Relaxed point defects in ZnScSb2Zr4 (I4/mcm)

Each is one defect in a periodic cell, named by the atoms that it adds and removes. Nearby atoms may have rearranged, and its site needn't be the most stable one. Unless it was free, the lattice is the bulk crystal's, which may come from another functional.

One Sc vacancy (Sb16Sc7Zn8Zr32, net moment 2.7 μB), relaxed in r2SCAN+rVV10:
63
Lattice="0 0 -11.0635 0 -11.05 5.5318 -11.05 0 -5.5318" pbc="T T T"
Zr -10.191 -2.39 -13.809
Zn -11.035 0 -12.446
Sc -5.525 0 -12.446
Zr -10.178 -8.75 -11.074
Zr -7.825 -6.397 -11.074
Zr -6.397 -3.166 -11.061
Sb -3.742 -1.783 -11.063
Zr -8.691 -0.872 -11.061
Sb -9.298 -3.773 -10.942
Zn -5.491 -5.525 -9.681
Sc -5.525 0 -9.693
Zn 0 -0.034 -9.681
Sb -9.298 -7.277 -8.419
Zr -8.691 -10.178 -8.3
Zr -6.397 -7.884 -8.3
Zr -3.135 -6.384 -8.277
Zr -7.825 -4.653 -8.288
Zr -4.651 -3.177 -8.298
Zr -10.178 -2.3 -8.288
Sb -7.291 -1.766 -8.287
Zr -2.348 -0.874 -8.298
Sb -1.752 -3.773 -8.246
Zn -5.525 -5.54 -6.915
Sc -5.525 0 -6.915
Sc 0 -5.525 -6.702
Zr -10.191 -8.66 -5.552
Zr -7.915 -6.384 -5.552
Sb -9.298 -3.773 -5.583
Zr -2.359 -10.178 -5.529
Sb -7.308 -9.267 -5.531
Zr -4.653 -7.884 -5.529
Zr -3.225 -4.653 -5.542
Zr -6.399 -3.177 -5.531
Zr -0.872 -2.3 -5.542
Sb -3.759 -1.766 -5.543
Zr -8.702 -0.874 -5.531
Sb -1.752 -7.277 -5.411
Zn -5.559 -5.525 -4.149
Sc -5.525 0 -4.136
Sb -1.752 -3.773 -2.887
Zr -8.702 -10.176 -2.766
Sb -3.759 -9.284 -2.755
Zr -0.872 -8.75 -2.756
Zr -6.399 -7.873 -2.766
Zr -3.225 -6.397 -2.756
Zr -4.653 -3.166 -2.768
Sb -7.308 -1.783 -2.767
Zr -2.359 -0.872 -2.768
Sb -9.298 -7.277 -2.715
Zr -7.915 -4.666 -2.746
Sc 0 -5.525 -1.596
Zn -5.525 -5.51 -1.383
Zn -0.015 0 -1.383
Sb -1.752 -7.277 -0.051
Zr -2.348 -10.176 0
Sb -7.291 -9.284 -0.011
Zr -4.651 -7.873 0
Zr -3.135 -4.666 -0.02
Zr -0.859 -2.39 -0.02
Zn 0 -11.016 1.383
Sc 0 -5.525 1.383
Sb -3.742 -9.267 2.765
Zr -0.859 -8.66 2.786

One Zr vacancy (Sb16Sc8Zn8Zr31, net moment 0.8 μB), relaxed in r2SCAN+rVV10:
63
Lattice="0 0 -11.0635 0 -11.05 5.5318 -11.05 0 -5.5318" pbc="T T T"
Zn -11.044 -0.034 -15.232
Zr -10.181 -2.359 -13.837
Sb -7.296 -1.758 -13.823
Sc -11.044 -5.489 -12.455
Zr -7.93 -6.455 -11.064
Sb -9.261 -3.757 -11.064
Zr -6.386 -3.158 -11.064
Sb -3.755 -1.778 -11.064
Zr -8.698 -0.861 -11.064
Sc -11.044 -5.489 -9.672
Zn -5.542 -5.533 -9.695
Zr -8.682 -10.169 -8.299
Zr -6.374 -7.887 -8.305
Zr -3.149 -6.395 -8.282
Zr -7.877 -4.641 -8.319
Sb -1.784 -3.737 -8.29
Zr -4.668 -3.168 -8.305
Zr -10.181 -2.359 -8.29
Sb -7.296 -1.758 -8.304
Zr -2.345 -0.845 -8.317
Sb -9.238 -7.271 -8.226
Zn -11.038 -11.042 -6.931
Sc -5.517 -11.029 -6.918
Zn -5.532 -5.526 -6.931
Zn -11.044 -0.034 -6.895
Zr -2.367 -10.183 -5.532
Sb -7.309 -9.28 -5.532
Zr -10.202 -8.706 -5.532
Zr -4.682 -7.881 -5.532
Sb -1.785 -7.275 -5.532
Zr -7.887 -6.398 -5.532
Zr -3.202 -4.637 -5.532
Sb -9.273 -3.773 -5.532
Zr -6.38 -3.173 -5.532
Zr -0.859 -2.339 -5.532
Sb -3.747 -1.76 -5.532
Zr -8.705 -0.897 -5.532
Zn -11.038 -11.042 -4.132
Sc -5.517 -11.029 -4.146
Zn -5.532 -5.526 -4.133
Zr -0.823 -8.693 -2.851
Zr -8.682 -10.169 -2.765
Zr -6.374 -7.887 -2.759
Sb -9.238 -7.271 -2.837
Zr -3.149 -6.395 -2.781
Sb -1.784 -3.737 -2.774
Zr -4.668 -3.168 -2.759
Sb -3.73 -9.266 -2.744
Zr -7.877 -4.641 -2.744
Zr -2.345 -0.845 -2.747
Sc -5.525 -11.035 -1.378
Zn -5.542 -5.533 -1.368
Sc -0.029 -5.523 -1.388
Zr -2.331 -10.205 0
Sb -7.354 -9.296 0
Zr -4.674 -7.893 0
Sb -1.791 -7.32 0
Zr -3.174 -4.677 0
Zr -0.878 -2.403 0
Sc -5.525 -11.035 1.378
Sc -0.029 -5.523 1.388
Sb -3.73 -9.266 2.744
Zr -0.823 -8.693 2.851

One Zn vacancy (Sb16Sc8Zn7Zr32), relaxed in r2SCAN+rVV10:
63
Lattice="0 0 -11.0635 0 -11.05 5.5318 -11.05 0 -5.5318" pbc="T T T"
Zr -10.21 -2.332 -13.846
Sc -5.525 -0.001 -12.446
Zr -7.893 -6.389 -11.065
Sb -9.272 -3.752 -11.063
Zr -6.39 -3.169 -11.067
Sb -3.751 -1.788 -11.062
Zr -8.692 -0.86 -11.081
Zr -10.21 -8.718 -11.047
Zn -5.525 -5.525 -9.681
Sc -5.522 0 -9.681
Zr -8.716 -10.21 -8.314
Sb -3.752 -9.272 -8.299
Zr -6.389 -7.892 -8.296
Sb -9.262 -7.299 -8.3
Zr -3.169 -6.39 -8.295
Zr -7.881 -4.66 -8.295
Sb -1.788 -3.751 -8.3
Zr -4.66 -3.158 -8.296
Zr -10.189 -2.358 -8.28
Sb -7.298 -1.778 -8.299
Zr -2.334 -0.84 -8.314
Sc -11.049 -5.525 -6.915
Zn -5.525 -5.525 -6.915
Sc -0.001 -5.525 -6.915
Zn 0 0 -6.876
Zr -2.334 -10.21 -5.515
Sb -7.298 -9.272 -5.531
Zr -10.189 -8.692 -5.549
Zr -4.66 -7.892 -5.534
Sb -1.788 -7.299 -5.53
Zr -7.881 -6.39 -5.535
Zr -3.169 -4.66 -5.535
Sb -9.262 -3.751 -5.53
Zr -6.389 -3.158 -5.534
Zr -0.861 -2.358 -5.549
Sb -3.752 -1.778 -5.531
Zr -8.716 -0.84 -5.515
Zn -5.525 -5.525 -4.149
Sc 0 -5.527 -4.149
Sc -5.528 0 -4.149
Zn 0 0 -4.149
Sb -3.751 -9.262 -2.768
Zr -0.84 -8.718 -2.783
Zr -6.39 -7.881 -2.763
Sb -9.272 -7.298 -2.766
Zr -3.157 -6.389 -2.764
Zr -7.893 -4.661 -2.764
Sb -1.778 -3.752 -2.766
Zr -4.66 -3.169 -2.763
Sb -7.299 -1.788 -2.768
Zr -8.692 -10.19 -2.749
Zr -2.358 -0.86 -2.749
Sc -5.525 -11.049 -1.383
Zn -5.525 -5.525 -1.383
Zn 0 0 -1.422
Zr -2.358 -10.19 -0.017
Sb -7.299 -9.262 0.002
Zr -4.66 -7.881 -0.003
Sb -1.778 -7.298 0.001
Zr -3.157 -4.661 -0.002
Zr -0.84 -2.332 0.017
Sc 0 -5.523 1.383
Zr -0.861 -8.692 2.783

One Sb vacancy (Sb15Sc8Zn8Zr32, net moment 2.4 μB), relaxed in r2SCAN+rVV10:
63
Lattice="0 0 -11.0635 0 -11.05 5.5318 -11.05 0 -5.5318" pbc="T T T"
Zr -10.224 -2.346 -13.853
Sb -7.332 -1.807 -13.789
Sc -10.841 -5.316 -12.399
Sc -5.535 -0.01 -12.45
Zr -10.16 -8.673 -11.064
Zr -7.841 -6.378 -11.064
Zr -6.537 -3.261 -11.064
Sb -3.794 -1.799 -11.064
Zr -8.786 -1.012 -11.064
Zn -5.505 -5.541 -9.672
Sc -10.841 -5.316 -9.728
Sc -5.535 -0.01 -9.677
Zr -8.692 -10.207 -8.288
Zr -6.391 -7.901 -8.28
Sb -9.281 -7.326 -8.298
Zr -3.158 -6.395 -8.289
Zr -7.871 -4.699 -8.274
Sb -1.801 -3.756 -8.297
Zr -4.682 -3.167 -8.308
Zr -10.224 -2.346 -8.274
Sb -7.332 -1.807 -8.338
Zr -2.376 -0.866 -8.315
Sc -11.044 -5.519 -6.948
Zn -5.503 -5.532 -6.903
Sc -5.548 -0.023 -6.925
Zr -2.349 -10.146 -5.532
Sb -7.324 -9.319 -5.532
Zr -10.201 -8.678 -5.532
Zr -4.621 -7.874 -5.532
Sb -1.678 -7.203 -5.532
Zr -7.88 -6.401 -5.532
Zr -3.148 -4.635 -5.532
Sb -9.275 -3.75 -5.532
Zr -6.383 -3.168 -5.532
Zr -0.853 -2.316 -5.532
Sb -3.751 -1.767 -5.532
Zr -8.693 -0.858 -5.532
Zn -0.007 -11.028 -4.16
Zn -5.503 -5.532 -4.16
Sc -11.044 -5.519 -4.116
Sc -5.548 -0.023 -4.138
Zr -8.692 -10.207 -2.776
Sb -3.757 -9.282 -2.761
Zr -0.87 -8.683 -2.775
Zr -6.391 -7.901 -2.783
Sb -9.281 -7.326 -2.765
Zr -3.158 -6.395 -2.775
Zr -7.871 -4.699 -2.79
Sb -1.801 -3.756 -2.767
Zr -4.682 -3.167 -2.756
Zr -2.376 -0.866 -2.749
Zn -0.016 -11.03 -1.391
Zn -5.505 -5.541 -1.391
Zr -2.366 -10.178 0
Sb -7.292 -9.276 0
Zr -4.653 -7.891 0
Sb -1.767 -7.292 0
Zr -3.153 -4.676 0
Zr -0.876 -2.355 0
Zn -0.016 -11.03 1.391
Sb -3.757 -9.282 2.761
Zr -0.87 -8.683 2.775
Zn -0.007 -11.028 4.16
